Relaxed structures from a DFT study of these cases:
- the reaction Mg* + DME(g) → Mg(DME)* (DME = 1,2-dimethoxyethane) at a top Mg atom (originally bonded to 5 Cl) on MgCl2(10-14)
- the reaction Mg(DME)* + 2 Cl* → Mg vacancy + MgCl2(DME)(g) (DME = 1,2-dimethoxyethane) at a top Mg atom (originally bonded to 5 Cl) on MgCl2(10-14)
- the reaction Mg* + 2 Cl* → Mg vacancy + MgCl2(g) at a top Mg atom (originally bonded to 5 Cl) on MgCl2(10-14)
- the reaction Mg* + 2 Cl* + DME(g) → Mg vacancy + MgCl2(DME)(g) (DME = 1,2-dimethoxyethane) at a top Mg atom (originally bonded to 5 Cl) on MgCl2(10-14)
- the etch reaction MgCl2(s) + DME(g) → MgCl2(DME)(g) (DME = 1,2-dimethoxyethane) of bulk MgCl2 (R-3m)
- a top Mg atom (originally bonded to 5 Cl) carrying 1 DME (DME = 1,2-dimethoxyethane) on MgCl2(10-14)

They can include metastable forms and reference structures, such as a clean host or a free molecule. Learned potentials proposed many of the starting structures, and made any amorphous part.

A slab (C4Cl48H10Mg24O2), relaxed in r2SCAN+rVV10 with the first 18 atoms held:
88
Lattice="13.0282 0 0 -5.1109 11.9838 0 0 0 27.5" pbc="T T F"
Cl 9.892 1.832 6.002
Cl 6.869 3.83 6.003
Cl 3.846 5.826 6.003
Cl 0.823 7.823 6.002
Cl -2.2 9.82 6
Cl 7.805 11.818 6
Cl 5.068 1.102 6.438
Cl 2.045 3.099 6.439
Cl -0.978 5.096 6.438
Cl 9.027 7.093 6.437
Cl 6.004 9.091 6.437
Cl 2.981 11.088 6.437
Mg 7.574 1.609 6.532
Mg 4.551 3.606 6.533
Mg 1.528 5.603 6.533
Mg -1.496 7.6 6.531
Mg 8.51 9.597 6.531
Mg 5.486 11.595 6.531
Mg 4.962 0.941 8.918
Mg 1.931 2.931 8.918
Mg -1.093 4.922 8.919
Mg 8.915 6.917 8.921
Mg 5.894 8.923 8.915
Mg 2.875 10.928 8.919
Cl 2.507 0.508 8.963
Cl 7.433 1.395 8.963
Cl -0.521 2.5 8.973
Cl 4.406 3.388 8.96
Cl 9.482 4.49 8.979
Cl 1.382 5.382 8.955
Cl 6.462 6.501 8.972
Cl -1.642 7.377 8.954
Cl 3.44 8.5 8.964
Cl 8.365 9.375 8.956
Cl 0.42 10.499 8.967
Cl 5.344 11.378 8.958
Cl 4.887 0.84 11.432
Cl 1.867 2.831 11.434
Cl -1.139 4.843 11.421
Cl 3.919 5.962 11.444
Cl 8.863 6.835 11.43
Cl 0.895 7.952 11.448
Cl 5.827 8.832 11.434
Cl -2.111 9.94 11.446
Cl 2.81 10.819 11.433
Cl 7.898 11.933 11.443
Mg 2.447 0.418 11.473
Mg -0.602 2.415 11.492
Mg 9.421 4.37 11.491
Mg 6.412 6.405 11.486
Mg 3.377 8.408 11.475
Mg 0.364 10.415 11.476
Cl 10.014 1.953 11.59
Cl 6.95 3.999 11.559
Mg 7.748 11.721 13.844
Cl 9.426 4.339 13.949
Mg 3.769 5.73 13.853
Mg 0.757 7.735 13.861
Mg -2.257 9.729 13.857
Cl 2.343 0.232 13.975
Cl 7.478 1.483 13.997
Cl -0.598 2.252 13.986
Cl 6.244 6.331 13.981
Cl 3.246 8.245 13.974
Cl 0.243 10.237 13.975
Mg 6.882 3.83 14.086
Mg 9.831 1.852 14.198
Cl 4.487 3.54 14.432
Cl 1.454 5.522 14.439
Cl 8.456 9.5 14.429
Cl -1.551 7.526 14.476
Cl 5.469 11.538 14.511
O 7.354 3.964 16.143
H 7.712 5.97 16.149
H 11.733 1.723 16.344
H 6.911 2.005 16.355
O 9.732 2.165 16.434
H 9.021 5.001 16.847
C 7.938 5.111 16.773
C 7.372 2.787 16.952
C 10.963 1.835 17.098
C 8.736 2.372 17.447
H 10.846 0.902 17.653
H 11.24 2.646 17.777
H 6.76 2.962 17.846
H 7.495 5.244 17.764
H 8.6 1.437 18.007
H 9.134 3.117 18.145

A slab (C4Cl48H10Mg24O2), relaxed in r2SCAN+rVV10 with the first 18 atoms held:
88
Lattice="13.0282 0 0 -5.1109 11.9838 0 0 0 27.5" pbc="T T F"
Cl 9.892 1.832 6.002
Cl 6.869 3.83 6.003
Cl 3.846 5.826 6.003
Cl 0.823 7.823 6.002
Cl -2.2 9.82 6
Cl 7.805 11.818 6
Cl 5.068 1.102 6.438
Cl 2.045 3.099 6.439
Cl -0.978 5.096 6.438
Cl 9.027 7.093 6.437
Cl 6.004 9.091 6.437
Cl 2.981 11.088 6.437
Mg 7.574 1.609 6.532
Mg 4.551 3.606 6.533
Mg 1.528 5.603 6.533
Mg -1.496 7.6 6.531
Mg 8.51 9.597 6.531
Mg 5.486 11.595 6.531
Mg 4.964 0.941 8.918
Mg 1.927 2.926 8.918
Mg -1.091 4.925 8.924
Mg 8.915 6.918 8.917
Mg 5.896 8.93 8.917
Mg 2.876 10.93 8.922
Cl 2.515 0.507 8.963
Cl 7.436 1.396 8.961
Cl -0.53 2.502 8.978
Cl 4.404 3.388 8.957
Cl 9.487 4.493 8.981
Cl 1.381 5.38 8.957
Cl 6.459 6.505 8.966
Cl -1.642 7.378 8.956
Cl 3.443 8.506 8.97
Cl 8.367 9.375 8.955
Cl 0.424 10.502 8.97
Cl 5.345 11.383 8.96
Cl 4.898 0.844 11.437
Cl 1.871 2.832 11.425
Cl 6.936 3.966 11.445
Cl -1.145 4.839 11.441
Cl 3.92 5.964 11.447
Cl 8.851 6.83 11.428
Cl 5.832 8.832 11.435
Cl -2.101 9.939 11.446
Cl 2.81 10.833 11.438
Cl 7.912 11.928 11.421
Mg 2.448 0.416 11.477
Mg -0.607 2.396 11.493
Mg 9.428 4.388 11.498
Mg 6.403 6.413 11.479
Cl 0.908 7.954 11.451
Mg 3.383 8.421 11.482
Mg 0.366 10.413 11.481
Cl 9.98 1.984 11.64
Mg 7.757 11.715 13.839
Mg 6.789 3.744 13.857
Mg 3.782 5.751 13.862
Mg 0.768 7.756 13.866
Mg -2.258 9.724 13.863
Cl 2.356 0.227 13.971
Cl -0.551 2.224 13.956
Cl 9.271 4.374 13.977
Cl 6.268 6.256 13.972
Cl 3.267 8.25 13.978
Cl 0.25 10.238 13.975
Mg 9.915 1.892 14.262
Cl 5.438 11.513 14.293
Cl 7.501 1.557 14.411
Cl 4.465 3.536 14.433
Cl 1.461 5.534 14.425
Cl 8.453 9.49 14.392
Cl -1.54 7.514 14.46
H -0.874 4.038 15.832
H 1.287 3.083 16.178
O 10.099 2.263 16.308
H 9.539 0.318 16.617
H 9.82 4.287 16.593
C -1.141 3.844 16.877
C 10.433 3.486 17.008
C 9.836 1.176 17.213
C 1.021 3.015 17.238
O -0.369 2.789 17.407
H -0.97 4.779 17.437
H 1.539 2.173 17.692
H 1.33 3.941 17.737
H 10.741 0.947 17.777
H 9.022 1.453 17.885
H 10.17 3.342 18.057

A slab (C4Cl48H10Mg24O2), relaxed in r2SCAN+rVV10 with the first 18 atoms held:
88
Lattice="13.0282 0 0 -5.1109 11.9838 0 0 0 27.5" pbc="T T F"
Cl 9.892 1.832 6.002
Cl 6.869 3.83 6.003
Cl 3.846 5.826 6.003
Cl 0.823 7.823 6.002
Cl -2.2 9.82 6
Cl 7.805 11.818 6
Cl 5.068 1.102 6.438
Cl 2.045 3.099 6.439
Cl -0.978 5.096 6.438
Cl 9.027 7.093 6.437
Cl 6.004 9.091 6.437
Cl 2.981 11.088 6.437
Mg 7.574 1.609 6.532
Mg 4.551 3.606 6.533
Mg 1.528 5.603 6.533
Mg -1.496 7.6 6.531
Mg 8.51 9.597 6.531
Mg 5.486 11.595 6.531
Mg 4.964 0.942 8.919
Mg 1.93 2.933 8.92
Mg -1.09 4.923 8.918
Mg 8.91 6.919 8.918
Mg 5.897 8.922 8.92
Mg 2.876 10.93 8.92
Cl 2.51 0.511 8.968
Cl 7.435 1.396 8.962
Cl -0.52 2.503 8.978
Cl 4.405 3.389 8.96
Cl 9.48 4.487 8.95
Cl 1.383 5.385 8.957
Cl 6.459 6.5 8.98
Cl -1.645 7.375 8.955
Cl 3.442 8.505 8.968
Cl 8.366 9.377 8.956
Cl 0.422 10.5 8.971
Cl 5.346 11.377 8.959
Cl 4.895 0.841 11.435
Cl 1.866 2.84 11.438
Mg 9.398 4.351 11.438
Cl -1.156 4.843 11.421
Cl 3.919 5.977 11.441
Cl 8.858 6.821 11.422
Cl 5.838 8.828 11.443
Cl 2.811 10.828 11.434
Cl 7.906 11.945 11.438
Mg 2.455 0.427 11.476
Mg -0.599 2.424 11.508
Cl 6.932 3.974 11.537
Mg 6.412 6.394 11.511
Cl 0.9 7.955 11.464
Mg 3.384 8.422 11.478
Cl -2.109 9.943 11.453
Mg 0.367 10.416 11.483
Cl 10.018 1.949 11.588
Mg 3.782 5.752 13.845
Mg 7.752 11.729 13.833
Cl 9.37 4.344 13.886
Mg 0.769 7.75 13.879
Mg -2.256 9.731 13.864
Cl 2.352 0.238 13.973
Cl -0.595 2.255 14.021
Cl 6.254 6.277 14.021
Cl 3.262 8.262 13.973
Cl 0.246 10.246 13.985
Cl 7.517 1.435 14.118
Mg 6.846 3.751 14.066
Mg 9.863 1.898 14.199
Cl 4.428 3.497 14.25
Cl 8.459 9.517 14.444
Cl 5.449 11.538 14.413
Cl 1.48 5.548 14.494
Cl -1.544 7.529 14.482
O 7.163 3.747 16.17
H 8.749 5.005 16.156
H 11.36 0.953 16.424
O 9.946 2.437 16.4
H 5.473 2.653 16.472
C 8.299 4.293 16.84
C 6.421 2.819 16.975
C 10.972 1.708 17.097
H 6.955 1.871 17.058
H 11.766 2.393 17.405
C 9.308 3.295 17.36
H 7.948 4.841 17.725
H 10.086 3.893 17.853
H 10.54 1.215 17.972
H 6.247 3.257 17.961
H 8.855 2.652 18.124

A slab (C4Cl48H10Mg24O2), relaxed in r2SCAN+rVV10 with the first 18 atoms held:
88
Lattice="13.0282 0 0 -5.1109 11.9838 0 0 0 27.5" pbc="T T F"
Cl 9.892 1.832 6.002
Cl 6.869 3.83 6.003
Cl 3.846 5.826 6.003
Cl 0.823 7.823 6.002
Cl -2.2 9.82 6
Cl 7.805 11.818 6
Cl 5.068 1.102 6.438
Cl 2.045 3.099 6.439
Cl -0.978 5.096 6.438
Cl 9.027 7.093 6.437
Cl 6.004 9.091 6.437
Cl 2.981 11.088 6.437
Mg 7.574 1.609 6.532
Mg 4.551 3.606 6.533
Mg 1.528 5.603 6.533
Mg -1.496 7.6 6.531
Mg 8.51 9.597 6.531
Mg 5.486 11.595 6.531
Mg 4.964 0.943 8.92
Mg 1.93 2.934 8.919
Mg -1.091 4.923 8.917
Mg 8.909 6.919 8.918
Mg 5.896 8.921 8.921
Mg 2.876 10.929 8.92
Cl 2.51 0.511 8.967
Cl 7.435 1.396 8.962
Cl -0.52 2.503 8.977
Cl 4.405 3.389 8.96
Cl 9.479 4.487 8.95
Cl 1.383 5.385 8.956
Cl 6.459 6.499 8.981
Cl -1.645 7.376 8.955
Cl 3.442 8.504 8.969
Cl 8.366 9.377 8.956
Cl 0.421 10.501 8.97
Cl 5.345 11.377 8.959
Cl 4.894 0.842 11.435
Cl 1.866 2.84 11.437
Mg 9.397 4.351 11.438
Cl -1.156 4.843 11.419
Cl 3.92 5.975 11.445
Cl 8.858 6.821 11.422
Cl 5.837 8.827 11.444
Cl 2.81 10.827 11.434
Cl 7.906 11.945 11.435
Mg 2.454 0.427 11.476
Mg -0.599 2.423 11.506
Cl 6.931 3.973 11.544
Mg 6.413 6.393 11.513
Cl 0.899 7.955 11.46
Mg 3.384 8.42 11.479
Cl -2.111 9.945 11.452
Mg 0.366 10.416 11.481
Cl 10.018 1.949 11.584
Mg 7.749 11.728 13.829
Cl 9.374 4.344 13.885
Mg 3.782 5.75 13.85
Mg 0.766 7.75 13.874
Mg -2.258 9.734 13.863
Cl 2.347 0.242 13.975
Cl -0.596 2.254 14.017
Cl 6.257 6.279 14.023
Cl 3.26 8.259 13.974
Cl 0.243 10.244 13.982
Cl 7.519 1.436 14.111
Mg 6.852 3.753 14.077
Mg 9.866 1.897 14.194
Cl 4.435 3.501 14.277
Cl 8.456 9.519 14.445
Cl 5.444 11.535 14.403
Cl 1.473 5.545 14.477
Cl -1.548 7.529 14.48
O 7.193 3.736 16.18
H 8.772 5.004 16.158
H 11.354 0.922 16.416
O 9.963 2.426 16.398
H 5.528 2.603 16.483
C 8.328 4.29 16.845
C 6.473 2.789 16.983
C 10.996 1.697 17.084
H 7.03 1.854 17.06
H 11.809 2.375 17.355
C 9.345 3.297 17.361
H 7.979 4.835 17.732
H 10.131 3.895 17.837
H 10.581 1.229 17.981
H 6.294 3.219 17.972
H 8.901 2.662 18.137

A molecule (C4Cl2H10MgO2), relaxed in r2SCAN+rVV10:
19
C4Cl2H10MgO2
Mg -1.159 -0.268 1.168
Cl -0.352 -1.872 2.509
Cl -2.98 1.01 0.995
O -0.764 -0.778 -0.812
C -1.827 -0.916 -1.766
C 0.36 -0.062 -1.331
C 1.328 0.122 -0.195
O 0.615 0.804 0.843
C 1.446 1.106 1.975
H -2.615 -1.485 -1.281
H -2.21 0.067 -2.045
H -1.459 -1.454 -2.641
H 0.023 0.909 -1.715
H 0.821 -0.634 -2.142
H 1.683 -0.843 0.186
H 2.181 0.727 -0.517
H 1.82 0.183 2.421
H 0.82 1.634 2.691
H 2.268 1.75 1.656

A molecule (C4Cl2H10MgO2), relaxed in r2SCAN+rVV10:
19
C4Cl2H10MgO2
Mg -1.555 0.632 -0.728
Cl -2.194 1.612 1.188
Cl -2.326 0.172 -2.763
O 0.457 1.172 -0.892
C 1.03 2.163 -0.023
C 1.201 -0.055 -0.946
C 0.749 -0.971 0.167
O -0.661 -1.126 -0.001
C -1.278 -1.868 1.058
H 0.354 3.013 -0.03
H 1.11 1.791 1
H 2.009 2.449 -0.41
H 0.97 -0.499 -1.916
H 2.272 0.15 -0.883
H 1.243 -1.945 0.092
H 0.952 -0.543 1.156
H -0.828 -2.861 1.118
H -1.17 -1.333 2.004
H -2.333 -1.955 0.809
